Relaxed structures: Fm-3m BaO(100) on Fm-3m CaF2(110)

4 cells of BaO(100) on 3 of CaF2(110), with [001] along [001]; the film is strained by +4.3% and −1.6% in the plane and −0.5% along its normal. The learned potential PET-MAD placed the film on the substrate, for up to three pairs of terminations. DFT then relaxed up to 6 Å on each side of the interface, with the rest of the substrate held and the rest of the film rigid, and the same atoms of each slab alone.

The interface (28 Ba, 30 Ca, 60 F and 28 O atoms), relaxed in r2SCAN+rVV10:
146
Lattice="0 5.4269 0 -11.5121 0 0 0 0 50.4" pbc="T T F"
F -11.509 1.426 7.012
F -7.672 1.426 7.012
F -3.835 1.426 7.012
F -11.509 4 7.02
F -7.671 4 7.02
F -3.834 4 7.02
Ca -9.591 2.713 7.2
Ca -5.753 2.713 7.2
Ca -1.916 2.713 7.2
Ca -11.511 0 8.871
Ca -7.673 0 8.871
Ca -3.836 0 8.871
F -9.591 1.349 8.975
F -5.754 1.349 8.975
F -1.917 1.349 8.975
F -9.591 4.078 8.976
F -5.754 4.078 8.976
F -1.916 4.078 8.976
F -11.511 1.355 10.858
F -7.673 1.355 10.858
F -3.836 1.355 10.858
Ca -9.593 2.713 10.894
Ca -5.755 2.713 10.894
Ca -1.918 2.713 10.894
F -7.674 4.071 10.859
F -3.836 4.071 10.859
F 0.001 4.071 10.859
Ca -7.675 0 12.788
Ca -3.837 0 12.788
Ca 0 0 12.788
F -9.593 1.357 12.788
F -5.756 1.357 12.788
F -1.919 1.357 12.788
F -9.593 4.07 12.788
F -5.756 4.07 12.788
F -1.919 4.07 12.788
F -7.675 1.357 14.707
F -3.837 1.357 14.707
F 0 1.357 14.707
Ca -9.593 2.713 14.707
Ca -5.756 2.713 14.707
Ca -1.919 2.713 14.707
F -7.675 4.07 14.707
F -3.837 4.07 14.707
F 0 4.07 14.707
Ca -7.675 0 16.625
Ca -3.837 0 16.625
Ca 0 0 16.625
F -9.593 1.357 16.625
F -5.756 1.357 16.625
F -1.919 1.357 16.625
F -9.593 4.07 16.625
F -5.756 4.07 16.625
F -1.919 4.07 16.625
F -7.675 1.357 18.544
F -3.837 1.357 18.544
F 0 1.357 18.544
Ca -9.593 2.713 18.544
Ca -5.756 2.713 18.544
Ca -1.919 2.713 18.544
F -7.675 4.07 18.544
F -3.837 4.07 18.544
F 0 4.07 18.544
Ca -7.681 0 20.366
F -5.727 1.347 20.443
F -5.727 4.08 20.443
Ca -3.801 0 20.482
Ca -0.028 0 20.487
F -9.623 1.353 20.453
F -1.914 1.369 20.511
F -9.623 4.075 20.453
F -1.914 4.058 20.512
F -7.675 1.393 22.211
F -7.675 4.039 22.213
Ca -5.728 2.714 22.35
F -11.495 1.36 22.446
F -3.845 1.36 22.431
Ca -9.612 2.715 22.396
F -11.494 4.066 22.446
F -3.846 4.066 22.433
Ca -1.917 2.712 22.578
Ca -7.657 0.004 23.896
F -5.865 1.353 24.245
F -9.473 1.333 24.292
F -9.468 4.093 24.296
F -5.871 4.071 24.251
Ca -11.395 5.426 24.334
Ca -3.962 5.425 24.331
F -1.915 1.274 24.426
F -1.912 4.147 24.427
O -4.567 5.426 26.64
Ba -5.228 2.703 26.665
O -10.831 5.425 26.681
Ba -10.758 2.71 26.803
Ba -8.185 5.425 27.056
Ba -2.014 5.423 27.068
O -7.704 2.661 27.16
O -1.637 2.702 27.347
O -8.099 5.42 29.521
Ba -4.964 5.425 29.543
O -5.034 2.712 29.592
O -10.621 2.714 29.692
Ba -7.9 2.708 29.715
Ba -2.233 2.71 29.706
Ba -10.868 5.424 29.711
O -2.27 5.423 29.741
Ba -10.786 2.709 32.421
O -7.907 2.709 32.421
Ba -5.029 2.709 32.421
O -2.151 2.709 32.421
O -10.786 5.423 32.421
Ba -7.907 5.423 32.421
O -5.029 5.423 32.421
Ba -2.151 5.423 32.421
O -10.786 2.709 35.164
Ba -7.907 2.709 35.164
O -5.029 2.709 35.164
Ba -2.151 2.709 35.164
Ba -10.786 5.423 35.164
O -7.907 5.423 35.164
Ba -5.029 5.423 35.164
O -2.151 5.423 35.164
Ba -10.786 2.709 37.907
O -7.907 2.709 37.907
Ba -5.029 2.709 37.907
O -2.151 2.709 37.907
O -10.786 5.423 37.907
Ba -7.907 5.423 37.907
O -5.029 5.423 37.907
Ba -2.151 5.423 37.907
O -10.81 2.708 40.725
Ba -7.901 2.711 40.666
O -5.054 2.708 40.725
Ba -2.145 2.711 40.666
Ba -10.779 5.424 40.666
O -7.932 5.422 40.725
Ba -5.023 5.424 40.666
O -2.176 5.422 40.725
O -7.915 2.696 43.24
O -2.159 2.696 43.24
O -10.793 5.409 43.24
O -5.037 5.409 43.24
Ba -10.789 2.706 43.37
Ba -5.032 2.706 43.37
Ba -7.91 5.419 43.37
Ba -2.154 5.419 43.37

The strained slab of Fm-3m BaO(100) alone (28 Ba and 28 O atoms), relaxed in r2SCAN+rVV10:
56
Lattice="0 5.4269 0 -11.5121 0 0 0 0 30.24" pbc="T T F"
Ba -10.718 2.709 6.934
Ba -4.961 2.709 6.935
Ba -7.838 5.423 6.934
Ba -2.084 5.423 6.935
O -8.112 2.707 7.062
O -2.355 2.708 7.063
O -10.99 5.421 7.063
O -5.232 5.421 7.063
O -10.814 2.709 9.563
Ba -7.839 2.709 9.63
O -5.059 2.709 9.563
Ba -2.083 2.71 9.632
Ba -10.717 5.423 9.63
O -7.936 5.423 9.561
Ba -4.961 5.423 9.632
O -2.18 5.423 9.562
Ba -10.767 2.712 12.382
O -7.889 2.712 12.382
Ba -5.011 2.712 12.382
O -2.133 2.712 12.382
O -10.767 5.425 12.382
Ba -7.889 5.425 12.382
O -5.011 5.425 12.382
Ba -2.133 5.425 12.382
O -10.767 2.712 15.125
Ba -7.889 2.712 15.125
O -5.011 2.712 15.125
Ba -2.133 2.712 15.125
Ba -10.767 5.425 15.125
O -7.889 5.425 15.125
Ba -5.011 5.425 15.125
O -2.133 5.425 15.125
Ba -10.767 2.712 17.869
O -7.889 2.712 17.869
Ba -5.011 2.712 17.869
O -2.133 2.712 17.869
O -10.767 5.425 17.869
Ba -7.889 5.425 17.869
O -5.011 5.425 17.869
Ba -2.133 5.425 17.869
Ba -10.761 0 20.627
Ba -5.004 0 20.627
Ba -7.882 2.713 20.627
Ba -2.126 2.713 20.627
O -10.792 2.711 20.686
O -5.036 2.711 20.686
O -7.914 5.425 20.686
O -2.158 5.425 20.686
O -7.897 2.698 23.201
O -2.141 2.698 23.201
O -10.775 5.412 23.201
O -5.019 5.412 23.201
Ba -10.77 2.708 23.331
Ba -5.014 2.708 23.331
Ba -7.892 5.422 23.331
Ba -2.136 5.422 23.331
